Relaxed structures: P63/mmc Ti(10-10) on I4/mmm Ba2ZrO4(001)

4 cells of Ti(10-10) on 3 of Ba2ZrO4(001), with [1-210] along [1-10]; the film is strained by +0.9% and −4.4% in the plane and +1.9% along its normal. The learned potential PET-MAD placed the film on the substrate, for up to three pairs of terminations. DFT then relaxed up to 6 Å on each side of the interface, with the rest of the substrate held and the rest of the film rigid, and the same atoms of each slab alone.

The interface (Ba18O36Ti40Zr9), relaxed in r2SCAN+rVV10:
103
Lattice="4.1816 4.1816 0 -8.3632 4.1816 0 0 0 44.8" pbc="T T F"
O -4.193 4.186 6.896
O -0.012 4.186 6.896
O 4.17 4.186 6.896
Ba -2.087 2.093 7.014
Ba 2.094 2.093 7.014
Ba -2.087 6.275 7.014
Zr -0.003 0.002 8.96
O -0.007 2.093 8.966
O -6.277 4.179 8.963
Zr -4.185 4.184 8.96
O -2.095 4.179 8.963
Zr -0.003 4.184 8.96
O 2.086 4.179 8.963
O -4.188 6.275 8.966
O -0.007 6.275 8.966
Ba -2.094 2.091 10.968
Ba 2.088 2.091 10.968
Ba -2.094 6.273 10.968
O -0.006 0.008 11.11
O -4.187 4.19 11.11
O -0.005 4.19 11.11
O -2.091 2.091 13.573
O 2.091 2.091 13.573
O -2.091 6.272 13.573
Ba 0 0 13.709
Ba -4.182 4.182 13.709
Ba 0 4.182 13.709
O -4.182 2.091 15.692
Zr -2.091 2.091 15.692
O 0 2.091 15.692
Zr 2.091 2.091 15.692
O -6.272 4.182 15.692
O -2.091 4.182 15.692
O 2.091 4.182 15.692
O -4.182 6.272 15.692
Zr -2.091 6.272 15.692
Ba 0 0 17.674
Ba -4.182 4.182 17.674
Ba 0 4.182 17.674
O -2.091 2.091 17.81
O 2.091 2.091 17.81
O -2.091 6.272 17.81
O -4.18 4.178 20.32
O -0.035 4.215 20.298
O -4.143 8.322 20.298
Ba -2.092 2.09 20.427
Ba -6.268 6.266 20.426
Ba -2.09 6.269 20.441
O 0.002 2.087 22.308
O 2.093 4.177 22.309
Zr -0.016 0.014 22.391
O -6.272 4.173 22.441
Zr -4.18 4.178 22.386
O -2.087 4.181 22.44
Zr 0.02 4.159 22.39
O -4.175 6.27 22.441
O -0.002 6.266 22.441
Ba -2.178 2.175 24.41
Ba -6.181 6.18 24.41
O -0.156 0.152 24.543
O 0.157 4.021 24.543
Ba -2.088 6.267 24.46
O -4.179 4.177 24.581
Ti -0.546 0.548 26.411
Ti 0.55 3.625 26.41
Ti -4.181 4.176 26.523
Ti -2.083 6.277 27.287
Ti -1.717 3.652 27.893
Ti -6.639 4.719 27.891
Ti 0.537 5.893 27.887
Ti -4.7 6.645 27.89
Ti 0.004 2.091 29.091
Ti 2.097 4.179 29.099
Ti -5.13 3.226 29.564
Ti -3.22 5.137 29.574
Ti -0.487 4.672 30.262
Ti -3.68 7.874 30.261
Ti -2.525 2.53 30.396
Ti -5.825 5.832 30.397
Ti -1.043 1.041 32.02
Ti 1.048 3.132 32.02
Ti -4.179 4.178 32.02
Ti -2.089 6.268 32.02
Ti -1.564 3.655 32.938
Ti -6.791 4.701 32.938
Ti 0.527 5.746 32.938
Ti -4.7 6.792 32.938
Ti -0.003 2.086 34.593
Ti -5.23 3.131 34.593
Ti 2.087 4.177 34.593
Ti -3.14 5.222 34.593
Ti -2.614 2.612 35.475
Ti -0.523 4.703 35.475
Ti -5.75 5.748 35.475
Ti -3.659 7.839 35.475
Ti -1.063 1.02 37.071
Ti 1.028 3.111 37.071
Ti -4.199 4.156 37.071
Ti -2.108 6.247 37.071
Ti -1.584 3.641 37.937
Ti -6.811 4.686 37.937
Ti 0.507 5.732 37.937
Ti -4.72 6.777 37.937

The strained slab of P63/mmc Ti(10-10) alone (Ti40), relaxed in r2SCAN+rVV10:
40
Lattice="4.1816 4.1816 0 -8.3632 4.1816 0 0 0 24" pbc="T T F"
Ti -1.126 0.96 6.458
Ti 0.957 3.034 6.457
Ti -4.274 4.081 6.455
Ti -2.17 6.184 6.459
Ti -1.683 3.537 7.33
Ti -6.909 4.58 7.324
Ti 0.411 5.625 7.328
Ti -4.819 6.671 7.336
Ti -0.014 2.064 8.956
Ti -5.243 3.11 8.956
Ti 2.074 4.155 8.957
Ti -3.153 5.199 8.955
Ti -2.645 2.57 9.874
Ti -0.555 4.661 9.874
Ti -5.781 5.707 9.875
Ti -3.692 7.796 9.873
Ti -1.052 1.025 11.532
Ti 1.039 3.116 11.532
Ti -4.188 4.162 11.532
Ti -2.097 6.253 11.532
Ti -1.572 3.64 12.449
Ti -6.8 4.685 12.449
Ti 0.518 5.73 12.449
Ti -4.709 6.776 12.449
Ti -0.012 2.07 14.105
Ti -5.239 3.116 14.105
Ti 2.079 4.161 14.105
Ti -3.148 5.207 14.105
Ti -2.622 2.596 14.986
Ti -0.532 4.687 14.986
Ti -5.759 5.733 14.986
Ti -3.668 7.823 14.986
Ti -1.071 1.004 16.583
Ti 1.02 3.095 16.583
Ti -4.207 4.14 16.583
Ti -2.117 6.231 16.583
Ti -1.592 3.625 17.448
Ti -6.819 4.67 17.448
Ti 0.499 5.716 17.448
Ti -4.728 6.761 17.448
